Relaxed crystal structures

Ba3Fe2WO9 (P63mc), relaxed in r2SCAN+U:
{"group": "P6_3mc", "cell": {"a": 5.778, "c": 14.167}, "sites": [["Ba", "2a", 0, 0, 0], ["Ba", "2b", "1/3", "2/3", 0.147], ["Ba", "2b", "1/3", "2/3", 0.8361], ["Fe", "2a", 0, 0, 0.2389], ["Fe", "2b", "1/3", "2/3", 0.6036], ["W", "2b", "1/3", "2/3", 0.4048], ["O", "6c", 0.1652, 0.8348, 0.6677], ["O", "6c", 0.1724, 0.8276, 0.3333], ["O", "6c", 0.484, 0.516, 0.4922]]}

Li4FeSi2O7 (Cc), relaxed in r2SCAN+U:
{"group": "Cc", "cell": {"a": 13.196, "b": 5.407, "c": 7.989, "beta": 94.69}, "sites": [["Li", "4a", 0, 0.1476, 0], ["Li", "4a", 0.0697, 0.3224, 0.3537], ["Li", "4a", 0.1993, 0.3397, 0.0701], ["Li", "4a", 0.2735, 0.187, 0.4229], ["Fe", "4a", 0.4265, 0.1624, 0.1488], ["Si", "4a", 0.1407, 0.172, 0.7089], ["Si", "4a", 0.351, 0.3324, 0.7753], ["O", "4a", 0.0534, 0.3163, 0.8069], ["O", "4a", 0.1128, 0.1141, 0.1757], ["O", "4a", 0.1668, 0.3173, 0.5422], ["O", "4a", 0.2492, 0.1859, 0.8425], ["O", "4a", 0.3207, 0.3806, 0.2376], ["O", "4a", 0.3867, 0.1916, 0.6093], ["O", "4a", 0.4412, 0.3149, 0.9252]]}

Li4FeSbO6 (C2), relaxed in r2SCAN+U:
{"group": "C2", "cell": {"a": 5.173, "b": 8.922, "c": 5.151, "beta": 109.9}, "sites": [["Li", "2a", 0, 0, 0], ["Li", "2a", 0, 0.3187, 0], ["Li", "2a", 0, 0.6673, 0], ["Li", "2b", 0, 0.1607, 0.5], ["Fe", "2b", 0, 0.829, 0.5], ["Sb", "2b", 0, 0.4942, 0.5], ["O", "4c", 0.2242, 0.6578, 0.7348], ["O", "4c", 0.2407, 0.4865, 0.2714], ["O", "4c", 0.2503, 0.8392, 0.2677]]}

ZnMnFe4O8 (F-43m), relaxed in r2SCAN+U:
{"group": "F-43m", "cell": {"a": 8.492}, "sites": [["Zn", "4a", 0, 0, 0], ["Mn", "4c", 0.25, 0.25, 0.25], ["Fe", "16e", 0.6247, 0.6247, 0.6247], ["O", "16e", 0.3862, 0.3862, 0.3862], ["O", "16e", 0.8652, 0.8652, 0.8652]]}
